Relaxed structures: R3c BiAlO3(11-20) on I-42d CuInS2(110)

2 cells of BiAlO3(11-20) on 2 of CuInS2(110), with [2-201] along [1-10]; the film is strained by +3.3% and +2.1% in the plane and −1.0% along its normal. The learned potential PET-MAD placed the film on the substrate, for up to three pairs of terminations. DFT then relaxed up to 6 Å on each side of the interface, with the rest of the substrate held and the rest of the film rigid, and the same atoms of each slab alone.

The interface (28 Al, 28 Bi, 24 Cu, 24 In, 84 O and 48 S atoms), relaxed in r2SCAN+rVV10:
236
Lattice="4.4591 6.3681 0 -9.0945 6.3681 0 0 0 56" pbc="T T F"
S 1.046 3.769 7.164
S -1.272 10.137 7.164
S -1.075 0.843 7.287
S -3.393 7.211 7.287
In -5.427 5.997 7.896
In 1.35 5.997 7.896
Cu -0.854 2.984 7.964
Cu -3.172 9.352 7.964
Cu -4.719 3.312 9.146
Cu 2.058 3.312 9.146
S -2.435 3.916 9.233
S -4.753 10.284 9.233
In -9.027 6.399 9.313
In -2.251 6.399 9.313
S -6.765 7.344 9.453
S 0.012 7.344 9.453
S -5.639 4.064 11.138
S 1.138 4.064 11.138
In -1.183 3.179 11.247
Cu -5.688 6.367 11.247
Cu 1.089 6.367 11.247
In -3.501 9.547 11.247
S -3.504 7.072 11.372
S 3.273 7.072 11.372
S -6.908 7.072 13.084
S -0.131 7.072 13.084
Cu 0 0 13.197
In -4.547 3.184 13.197
In 2.229 3.184 13.197
Cu -2.318 6.368 13.197
S -2.231 4.072 13.31
S -4.549 10.441 13.31
S -1.072 0.888 15.028
S -3.39 7.256 15.028
Cu -1.159 3.184 15.14
In -5.706 6.368 15.14
In 1.071 6.368 15.14
Cu -3.477 9.552 15.14
S 1.028 3.888 15.253
S -1.29 10.256 15.253
S -2.36 3.888 16.971
S -4.678 10.256 16.971
In 0 0 17.084
Cu -4.547 3.184 17.084
Cu 2.23 3.184 17.084
In -2.318 6.368 17.084
S -6.778 7.256 17.197
S -0.001 7.257 17.197
S -5.619 4.072 18.915
S 1.157 4.073 18.915
In -1.159 3.184 19.027
Cu -5.706 6.368 19.027
Cu 1.071 6.368 19.027
In -3.477 9.552 19.027
S -3.519 7.072 19.14
S 3.257 7.072 19.14
S -6.908 7.072 20.858
S -0.131 7.072 20.858
Cu 0 0 20.971
In -4.547 3.184 20.971
In 2.23 3.184 20.971
Cu -2.318 6.368 20.971
S -2.231 4.072 21.084
S -4.549 10.441 21.084
S -1.072 0.888 22.802
S -3.39 7.256 22.802
Cu -1.159 3.184 22.915
In -5.706 6.368 22.915
In 1.071 6.368 22.915
Cu -3.477 9.552 22.915
S 1.028 3.888 23.027
S -1.29 10.256 23.027
S -2.389 3.899 24.711
In -2.312 6.367 24.837
Cu -6.829 9.54 24.835
S -4.648 10.248 24.761
In 4.449 6.366 24.88
Cu -0.109 9.562 24.878
S -6.772 7.246 24.985
S -0.016 7.273 24.964
S 1.132 4.118 26.607
In -1.154 3.195 26.74
S -5.567 4.046 26.771
Cu -5.659 6.324 26.772
Cu 0.961 6.391 26.847
In -3.416 9.525 26.806
S -3.505 7.057 26.912
S 3.143 7.113 26.862
Cu -1.952 6.212 28.241
Cu -0.051 0.154 28.54
S -6.9 7.036 28.542
In -6.848 9.503 28.553
S -4.63 10.603 28.668
In -4.437 3.107 28.775
S -2.125 4.058 28.833
S 0.003 7.025 28.818
O 1.573 3.268 30.516
O 0.006 0.332 30.568
O -4.852 8.116 30.677
O -4.636 3.372 30.827
Bi -7.077 7.386 31.161
Bi -4.593 10.143 31.434
O 1.866 6.242 31.561
O -2.682 9.278 31.583
Bi -0.013 7.22 31.702
Al -1.134 0.881 31.774
O -0.657 2.67 31.942
Al 0.709 3.899 31.941
Bi -2.621 4.021 31.938
Al -5.875 4.169 31.977
O -4.767 5.696 32.003
Al -3.994 7.305 32.002
O -7.262 5.174 32.787
O -0.337 5.168 32.804
O 1.433 8.462 32.899
O -2.509 6.868 32.959
O 1.975 3.573 33.146
O -0.472 0.333 33.341
O -4.763 8.341 33.282
O -0.693 9.891 33.483
O -2.735 4.434 34.155
Al -8.16 5.779 34.254
Bi 2.17 5.444 34.438
Al -1.494 5.85 34.359
O -7.292 7.524 34.397
Bi -2.639 8.648 34.384
Al -6.069 8.94 34.427
Bi -4.805 5.504 34.529
Al 0.607 8.96 34.494
Bi -0.137 2.235 34.591
O -0.526 7.482 34.601
O -5.02 10.742 34.608
O -6.991 5.191 35.645
O -2.88 6.718 35.59
O -2.497 2.057 35.668
O 1.74 3.541 35.666
O -0.569 5.116 35.822
O -0.248 0.455 35.873
O -4.67 3.648 35.906
O -5.117 8.32 35.921
O 1.737 5.958 36.901
O -2.81 9.142 36.901
Bi -2.493 3.872 37.064
Al 0.729 4.212 37.076
Bi -7.04 7.056 37.064
Bi -0.259 7.058 37.094
Al -3.818 7.396 37.076
Al 2.959 7.398 37.078
Bi -4.807 10.242 37.094
Al -1.589 10.582 37.078
O -0.498 2.778 37.255
O -5.045 5.962 37.255
O 2.007 3.64 38.337
O -2.54 6.824 38.337
O 1.631 8.317 38.259
O -2.916 11.501 38.259
O -0.27 5.229 38.464
O 3.908 6.725 38.544
O -4.817 8.412 38.464
O -0.64 9.909 38.544
O -2.766 4.366 39.549
O -7.314 7.55 39.549
Bi -0.215 2.282 39.742
Bi -4.763 5.466 39.742
Bi 2.011 5.464 39.712
Al -1.544 5.806 39.727
Bi -2.537 8.648 39.712
Al -6.092 8.99 39.727
Al 0.685 8.988 39.725
Al -3.862 12.172 39.725
O -0.542 7.554 39.904
O -5.089 10.738 39.904
O 1.675 3.541 40.907
O -2.872 6.725 40.907
O -2.496 2.048 40.985
O -7.043 5.232 40.985
O -0.226 0.452 41.112
O -4.773 3.636 41.112
O -0.596 5.133 41.192
O -5.143 8.317 41.192
O 1.737 5.958 42.198
O -2.81 9.142 42.198
Bi -2.493 3.872 42.361
Al 0.729 4.212 42.373
Bi -7.04 7.056 42.361
Bi -0.259 7.058 42.391
Al -3.818 7.396 42.373
Al 2.959 7.398 42.375
Bi -4.807 10.242 42.391
Al -1.589 10.582 42.375
O -0.498 2.778 42.552
O -5.045 5.962 42.552
O 2.008 3.648 43.642
O -2.54 6.832 43.642
O 1.631 8.317 43.556
O -2.916 11.501 43.556
O -0.255 5.243 43.766
O 3.851 6.681 43.846
O -4.802 8.427 43.766
O -0.696 9.866 43.846
O -2.724 4.346 44.69
O -7.271 7.53 44.69
Bi 2.067 5.46 44.935
Bi -2.48 8.644 44.935
Bi -0.134 2.259 44.968
Bi -4.681 5.443 44.968
Al -1.558 5.793 45.016
Al -6.105 8.978 45.016
Al -3.656 2.581 45.12
Al -8.203 5.765 45.12
O -0.55 7.562 45.29
O -5.097 10.746 45.29
O -2.363 1.918 46.236
O 1.614 3.486 46.219
O -6.911 5.102 46.236
O -2.933 6.67 46.219
O 0.038 0.495 46.403
O -4.509 3.679 46.403
O -0.748 5.1 46.497
O -5.295 8.284 46.497
Al 3.097 7.277 47.382
Al -1.45 10.461 47.382
O 2.194 5.788 47.646
O -2.353 8.972 47.646
Al 1.507 4.13 47.901
Bi -0.09 6.672 47.88
Al -3.04 7.314 47.901
Bi -4.638 9.856 47.88
Bi -1.85 3.957 48.167
Bi -6.397 7.141 48.167
O -0.949 2.09 48.581
O -5.496 5.274 48.581
O 0.106 4.684 48.822
O -1.954 6.374 48.846
O -4.441 7.869 48.822
O -6.501 9.558 48.846

The strained slab of R3c BiAlO3(11-20) alone (28 Al, 28 Bi and 84 O atoms), relaxed in r2SCAN+rVV10:
140
Lattice="4.4591 6.3681 0 -9.0945 6.3681 0 0 0 32" pbc="T T F"
O -4.21 3.136 6.904
O -8.757 6.32 6.904
O 2.327 7.852 6.896
O -2.221 11.037 6.896
O 1.347 5.255 7.168
O -3.201 8.439 7.168
Bi 0.385 7.093 7.569
Bi -4.163 10.277 7.569
Al -0.732 0.942 7.824
Bi -2.344 3.467 7.819
Al -5.28 4.126 7.824
Bi -6.891 6.652 7.819
O -0.019 2.582 8.089
O -4.567 5.766 8.089
Al 0.874 4.083 8.345
Al -3.674 7.267 8.345
O 1.485 8.275 9.212
O -3.062 11.459 9.212
O 2.256 3.658 9.334
O -2.291 6.842 9.334
O -0.123 5.113 9.434
O -4.67 8.296 9.434
O 3.861 6.682 9.506
O -0.687 9.867 9.506
O -2.749 4.352 10.435
O -7.296 7.535 10.436
Al -1.407 5.753 10.586
Al -5.955 8.937 10.586
Bi 2.119 5.445 10.744
Bi -2.429 8.629 10.744
Al 0.695 8.977 10.698
Al -3.852 12.161 10.698
Bi -0.12 2.273 10.781
Bi -4.667 5.457 10.78
O -0.488 7.544 11.016
O -5.035 10.728 11.016
O 1.641 3.507 11.873
O -2.906 6.692 11.873
O -2.462 2.059 11.954
O -7.01 5.243 11.955
O -0.196 0.473 12.075
O -4.743 3.657 12.075
O -0.596 5.122 12.165
O -5.143 8.306 12.165
O 1.759 5.948 13.172
O -2.789 9.132 13.172
Bi -2.471 3.863 13.335
Al 0.751 4.202 13.347
Bi -7.018 7.047 13.335
Al -3.797 7.386 13.347
Al 2.981 7.388 13.349
Al -1.567 10.573 13.349
Bi -0.238 7.049 13.365
Bi -4.785 10.233 13.365
O -0.476 2.768 13.526
O -5.024 5.952 13.526
O 1.653 8.307 14.53
O -2.894 11.491 14.53
O 2.029 3.63 14.608
O -2.518 6.814 14.608
O -0.248 5.219 14.735
O -4.795 8.403 14.735
O 3.929 6.716 14.814
O -0.618 9.9 14.814
O -2.745 4.356 15.82
O -7.292 7.54 15.82
Bi -0.194 2.273 16.013
Bi -4.741 5.457 16.013
Bi 2.032 5.455 15.983
Al -1.523 5.796 15.998
Bi -2.515 8.639 15.983
Al -6.07 8.98 15.998
Al 0.707 8.978 15.996
Al -3.841 12.162 15.996
O -0.52 7.545 16.175
O -5.068 10.729 16.175
O 1.697 3.531 17.178
O -2.85 6.715 17.178
O -2.474 2.038 17.256
O -7.021 5.222 17.256
O -0.204 0.443 17.383
O -4.751 3.627 17.383
O -0.574 5.124 17.463
O -5.121 8.308 17.463
O 1.759 5.948 18.469
O -2.789 9.132 18.469
Bi -2.471 3.863 18.631
Al 0.751 4.202 18.644
Bi -7.018 7.047 18.631
Al -3.797 7.386 18.644
Al 2.981 7.388 18.646
Al -1.567 10.573 18.646
Bi -0.238 7.049 18.662
Bi -4.785 10.233 18.662
O -0.476 2.768 18.823
O -5.024 5.952 18.823
O 1.653 8.307 19.826
O -2.894 11.491 19.826
O 2.029 3.638 19.913
O -2.518 6.822 19.913
O -0.233 5.234 20.037
O -4.781 8.418 20.037
O 3.873 6.672 20.117
O -0.674 9.856 20.117
O -2.702 4.337 20.961
O -7.25 7.521 20.961
Bi -0.113 2.25 21.238
Bi -4.66 5.434 21.238
Bi 2.089 5.45 21.206
Bi -2.458 8.634 21.206
Al -1.536 5.784 21.287
Al -6.084 8.968 21.287
Al -3.634 2.571 21.39
Al -8.181 5.755 21.39
O -0.529 7.552 21.561
O -5.076 10.736 21.561
O -2.342 1.908 22.506
O 1.636 3.476 22.49
O -6.889 5.093 22.506
O -2.911 6.66 22.49
O 0.06 0.486 22.674
O -4.487 3.67 22.674
O -0.726 5.09 22.768
O -5.274 8.274 22.768
Al 3.119 7.268 23.653
Al -1.429 10.452 23.653
O 2.216 5.778 23.916
O -2.332 8.962 23.916
Al 1.529 4.12 24.172
Bi -0.069 6.662 24.151
Al -3.018 7.304 24.172
Bi -4.616 9.846 24.151
Bi -1.828 3.948 24.438
Bi -6.376 7.132 24.438
O -0.928 2.08 24.852
O -5.475 5.264 24.852
O 0.128 4.675 25.093
O -1.932 6.364 25.117
O -4.42 7.859 25.093
O -6.479 9.549 25.117
